Relaxed point defects in La3Co (Pnma)

Each is one defect in a periodic cell, named by the atoms that it adds and removes. Nearby atoms may have rearranged, and its site needn't be the most stable one. Unless it was free, the lattice is the bulk crystal's, which may come from another functional.

One interstitial H atom (Co4HLa12, net moment 2.1 μB), relaxed in r2SCAN with the lattice free:
17
Lattice="0.0136 0.0277 6.802 7.0396 -0.0024 0.0143 -0.0032 10.0313 0.0416" pbc="T T T"
Co 4.456 7.536 0.365
La 0.561 2.509 0.893
La 2.494 5.71 1.14
La 2.494 9.364 1.211
La 6.015 5.727 2.302
La 6.027 9.366 2.307
La 4.068 2.56 2.583
Co 0.965 7.534 3.108
H 3.53 5.046 3.432
Co 6.096 2.558 3.756
La 2.993 7.532 4.28
La 1.034 0.726 4.556
La 1.046 4.366 4.562
La 4.567 0.728 5.653
La 4.567 4.383 5.723
La 6.5 7.584 5.971
Co 2.605 2.557 6.499
